Relaxed structures: Fm-3m Al(100) on I4/mmm Pr2O2Te(103)

18 cells of Al(100) on 4 of Pr2O2Te(103), with [01-2] along [3-1-1]; the film is strained by +2.8% and −0.7% in the plane and −1.0% along its normal. The learned potential PET-MAD placed the film on the substrate, for up to three pairs of terminations. DFT then relaxed up to 6 Å on each side of the interface, with the rest of the substrate held and the rest of the film rigid, and the same atoms of each slab alone.

The interface (Al108O56Pr56Te28), relaxed in r2SCAN+rVV10:
248
Lattice="2.0392 8.9149 0 -16.3136 0 0 0 0 44.8" pbc="T T F"
O -14.273 4.009 6.587
O -10.194 4.009 6.587
O -6.116 4.009 6.587
O -2.038 4.009 6.587
Pr -14.277 1.741 7.281
Pr -10.198 1.741 7.281
Pr -6.12 1.741 7.281
Pr -2.042 1.741 7.281
Pr -12.24 4.88 7.298
Pr -8.162 4.88 7.298
Pr -4.083 4.88 7.298
Pr -0.005 4.88 7.298
Te -14.281 7.85 7.27
Te -10.202 7.85 7.27
Te -6.124 7.85 7.27
Te -2.046 7.85 7.27
O -12.236 2.65 8.034
O -8.157 2.65 8.034
O -4.079 2.65 8.034
O -0.001 2.65 8.034
O -14.274 1.31 9.547
O -10.195 1.31 9.547
O -6.117 1.31 9.547
O -2.039 1.31 9.547
Te -14.274 5.051 10.236
Te -10.196 5.051 10.236
Te -6.117 5.051 10.236
Te -2.039 5.051 10.236
Pr -12.237 7.916 10.165
Pr -8.159 7.916 10.165
Pr -4.081 7.916 10.165
Pr -0.002 7.916 10.165
Pr -12.236 2.165 10.39
Pr -8.158 2.165 10.39
Pr -4.079 2.165 10.39
Pr -0.001 2.165 10.39
O -14.274 8.82 11.02
O -10.196 8.82 11.02
O -6.118 8.82 11.02
O -2.039 8.82 11.02
O -12.235 7.437 12.52
O -8.157 7.437 12.52
O -4.078 7.437 12.52
O 0 7.437 12.52
Pr -12.235 5.178 13.193
Pr -8.157 5.178 13.193
Pr -4.078 5.178 13.193
Pr 0 5.178 13.193
Te -14.274 2.28 13.262
Te -10.196 2.28 13.262
Te -6.118 2.28 13.262
Te -2.039 2.28 13.262
Pr -14.274 8.296 13.331
Pr -10.196 8.296 13.331
Pr -6.118 8.296 13.331
Pr -2.039 8.296 13.331
O -14.274 6.038 14.004
O -10.196 6.038 14.004
O -6.118 6.038 14.004
O -2.039 6.038 14.004
O -12.235 4.638 15.487
O -8.157 4.638 15.487
O -4.078 4.638 15.487
O 0 4.638 15.487
Pr -12.235 2.38 16.16
Pr -8.157 2.38 16.16
Pr -4.078 2.38 16.16
Pr 0 2.38 16.16
Te -12.235 8.396 16.229
Te -8.157 8.396 16.229
Te -4.078 8.396 16.229
Te 0 8.396 16.229
Pr -14.274 5.498 16.298
Pr -10.196 5.498 16.298
Pr -6.118 5.498 16.298
Pr -2.039 5.498 16.298
O -14.274 3.239 16.97
O -10.196 3.239 16.97
O -6.118 3.239 16.97
O -2.039 3.239 16.97
O -12.235 1.84 18.454
O -8.157 1.84 18.454
O -4.078 1.84 18.454
O 0 1.84 18.454
Pr -14.274 8.496 19.126
Pr -10.196 8.496 19.126
Pr -6.118 8.496 19.126
Pr -2.039 8.496 19.126
Te -12.235 5.597 19.195
Te -8.157 5.597 19.195
Te -4.078 5.597 19.195
Te 0 5.597 19.195
Pr -14.274 2.699 19.264
Pr -10.196 2.699 19.264
Pr -6.118 2.699 19.264
Pr -2.039 2.699 19.264
O -14.274 0.44 19.937
O -10.196 0.44 19.937
O -6.118 0.44 19.937
O -2.039 0.44 19.937
O -14.258 7.903 21.407
O -10.201 7.922 21.411
O -6.131 7.955 21.42
O -2.044 7.951 21.408
Pr -14.249 5.654 22.126
Pr -10.192 5.679 22.137
Pr -6.133 5.717 22.138
Pr -2.066 5.715 22.077
Te -12.231 2.797 22.245
Te -8.148 2.825 22.236
Te -0.002 2.797 22.172
Te -4.119 2.861 22.153
Pr -8.176 8.817 22.237
Pr -4.084 8.842 22.241
Pr 0.018 8.78 22.221
Pr -12.234 8.793 22.254
O 0.011 6.515 22.879
O -8.167 6.563 22.948
O -4.098 6.585 22.917
O -12.231 6.515 22.951
O -2.083 5.205 24.39
O -14.264 5.063 24.486
O -10.179 5.088 24.471
O -6.114 5.192 24.488
Pr -2.122 2.869 24.815
Te -4.063 0.086 24.972
Te -10.234 8.891 25.047
Te 2 8.908 25.04
Te -8.119 0.07 25.057
Pr -10.117 2.821 25.101
Pr -6.074 2.942 25.146
Pr -0.004 6.072 25.165
Pr -4.083 6.182 25.225
Pr -14.318 2.824 25.25
Pr -12.22 5.97 25.254
Pr -8.181 6.119 25.267
O -0.163 3.706 25.773
O -4.024 3.865 25.99
O -12.155 3.538 26.07
O -8.112 3.765 26.068
Al -0.697 3.724 27.51
Al -3.402 3.608 27.67
Al -11.998 3.155 27.855
Al -8.071 3.823 27.886
Al -5.194 8.781 27.995
Al -13.239 0.485 28.124
Al 1.173 8.431 28.09
Al -3.266 0.864 28.18
Al -9.696 1.469 28.246
Al -10.354 5.538 28.277
Al -6.574 6.332 28.277
Al -2.809 7.384 28.264
Al -8.884 7.876 28.251
Al -15.533 1.807 28.4
Al -5.765 2.239 28.35
Al -14.348 4.573 28.359
Al -0.346 6.168 28.431
Al -12.787 6.974 28.358
Al -10.001 3.463 30.132
Al -6.148 4.373 30.137
Al -2.396 5.271 30.056
Al -5.303 0.39 30.233
Al -11.454 1.001 30.223
Al -1.394 1.455 30.171
Al -7.698 1.932 30.179
Al -13.76 2.496 30.248
Al -3.789 2.859 30.239
Al -12.326 4.946 30.217
Al -8.486 5.902 30.24
Al -4.685 6.848 30.195
Al -10.848 7.443 30.245
Al -7.027 8.388 30.196
Al 0.071 3.919 30.25
Al -14.723 6.467 30.307
Al -0.825 7.95 30.306
Al -13.241 8.88 30.279
Al -13.384 0.48 32.234
Al -3.319 0.968 32.236
Al -9.549 1.45 32.224
Al -15.751 1.966 32.226
Al -5.712 2.425 32.22
Al -11.878 2.962 32.217
Al -1.848 3.423 32.207
Al -8.065 3.914 32.173
Al -14.298 4.433 32.235
Al -4.23 4.905 32.179
Al -10.433 5.435 32.226
Al -0.392 5.905 32.215
Al -6.597 6.405 32.229
Al -2.753 7.35 32.21
Al -8.951 7.905 32.214
Al 1.108 8.429 32.235
Al -5.125 8.871 32.202
Al -12.8 6.893 32.253
Al -5.236 0.466 34.18
Al -11.467 0.961 34.18
Al -1.384 1.456 34.18
Al -7.615 1.951 34.18
Al -13.846 2.447 34.18
Al -3.763 2.942 34.18
Al -9.994 3.437 34.18
Al 0.088 3.933 34.18
Al -6.143 4.428 34.18
Al -12.373 4.923 34.18
Al -2.291 5.418 34.18
Al -8.522 5.914 34.18
Al -14.753 6.409 34.18
Al -4.67 6.904 34.18
Al -10.901 7.399 34.18
Al -0.818 7.895 34.18
Al -7.049 8.39 34.18
Al -13.28 8.885 34.18
Al -13.391 0.467 36.176
Al -3.309 0.963 36.176
Al -9.539 1.458 36.176
Al -15.77 1.953 36.176
Al -5.688 2.448 36.176
Al -11.918 2.943 36.176
Al -1.836 3.439 36.176
Al -8.067 3.934 36.176
Al -14.298 4.429 36.176
Al -4.215 4.925 36.176
Al -10.446 5.42 36.176
Al -0.363 5.915 36.176
Al -6.594 6.41 36.176
Al -12.825 6.906 36.176
Al -2.742 7.401 36.176
Al -8.973 7.896 36.176
Al 1.11 8.392 36.176
Al -5.121 8.887 36.176
Al -5.235 0.466 38.19
Al -11.466 0.961 38.19
Al -1.383 1.456 38.19
Al -7.614 1.951 38.19
Al -13.845 2.447 38.19
Al -3.762 2.942 38.19
Al -9.993 3.437 38.19
Al 0.09 3.933 38.19
Al -6.141 4.428 38.19
Al -12.372 4.923 38.19
Al -2.289 5.418 38.19
Al -8.52 5.914 38.19
Al -14.751 6.409 38.19
Al -4.668 6.904 38.19
Al -10.899 7.399 38.19
Al -0.817 7.895 38.19
Al -7.047 8.39 38.19
Al -13.278 8.885 38.19

The strained slab of Fm-3m Al(100) alone (Al108), relaxed in r2SCAN+rVV10:
108
Lattice="2.0392 8.9149 0 -16.3136 0 0 0 0 23.04" pbc="T T F"
Al -13.407 0.484 6.545
Al -3.324 0.979 6.545
Al -9.555 1.474 6.545
Al -15.786 1.97 6.545
Al -5.703 2.465 6.545
Al -11.934 2.961 6.545
Al -1.851 3.455 6.545
Al -8.082 3.951 6.545
Al -14.313 4.446 6.545
Al -4.23 4.941 6.545
Al -10.461 5.437 6.545
Al -0.378 5.932 6.545
Al -6.609 6.427 6.545
Al -12.84 6.923 6.545
Al -2.757 7.418 6.545
Al -8.988 7.913 6.545
Al 1.095 8.409 6.545
Al -5.136 8.904 6.545
Al -5.25 0.484 8.553
Al -11.481 0.979 8.553
Al -1.398 1.474 8.553
Al -7.629 1.97 8.553
Al -13.86 2.465 8.553
Al -3.777 2.96 8.553
Al -10.008 3.455 8.553
Al 0.075 3.95 8.553
Al -6.156 4.446 8.553
Al -12.387 4.941 8.553
Al -2.304 5.436 8.553
Al -8.535 5.932 8.553
Al -14.766 6.427 8.553
Al -4.683 6.922 8.553
Al -10.914 7.418 8.553
Al -0.832 7.913 8.553
Al -7.063 8.408 8.553
Al -13.293 8.903 8.553
Al -13.407 0.484 10.555
Al -3.324 0.979 10.555
Al -9.555 1.474 10.555
Al -15.786 1.969 10.555
Al -5.704 2.465 10.555
Al -11.934 2.96 10.555
Al -1.852 3.455 10.555
Al -8.083 3.951 10.555
Al -14.313 4.446 10.555
Al -4.231 4.941 10.555
Al -10.462 5.436 10.555
Al -0.379 5.932 10.555
Al -6.61 6.427 10.555
Al -12.841 6.922 10.555
Al -2.758 7.418 10.555
Al -8.989 7.913 10.555
Al 1.094 8.408 10.555
Al -5.137 8.903 10.555
Al -5.251 0.483 12.521
Al -11.482 0.979 12.521
Al -1.399 1.474 12.521
Al -7.63 1.969 12.521
Al -13.861 2.464 12.521
Al -3.778 2.96 12.521
Al -10.009 3.455 12.521
Al 0.074 3.95 12.521
Al -6.157 4.446 12.521
Al -12.388 4.941 12.521
Al -2.305 5.436 12.521
Al -8.536 5.931 12.521
Al -14.767 6.426 12.521
Al -4.685 6.922 12.521
Al -10.915 7.417 12.521
Al -0.833 7.912 12.521
Al -7.064 8.408 12.521
Al -13.295 8.903 12.521
Al -13.406 0.485 14.517
Al -3.323 0.98 14.517
Al -9.554 1.475 14.517
Al -15.785 1.971 14.517
Al -5.702 2.466 14.517
Al -11.933 2.961 14.517
Al -1.851 3.457 14.517
Al -8.082 3.952 14.517
Al -14.312 4.447 14.517
Al -4.23 4.942 14.517
Al -10.461 5.438 14.517
Al -0.378 5.933 14.517
Al -6.609 6.428 14.517
Al -12.84 6.923 14.517
Al -2.757 7.419 14.517
Al -8.988 7.914 14.517
Al 1.095 8.409 14.517
Al -5.136 8.905 14.517
Al -5.25 0.483 16.531
Al -11.48 0.979 16.531
Al -1.398 1.474 16.531
Al -7.629 1.969 16.531
Al -13.86 2.464 16.531
Al -3.777 2.96 16.531
Al -10.008 3.455 16.531
Al 0.075 3.95 16.531
Al -6.156 4.446 16.531
Al -12.387 4.941 16.531
Al -2.304 5.436 16.531
Al -8.535 5.931 16.531
Al -14.766 6.427 16.531
Al -4.683 6.922 16.531
Al -10.914 7.417 16.531
Al -0.831 7.912 16.531
Al -7.062 8.408 16.531
Al -13.293 8.903 16.531
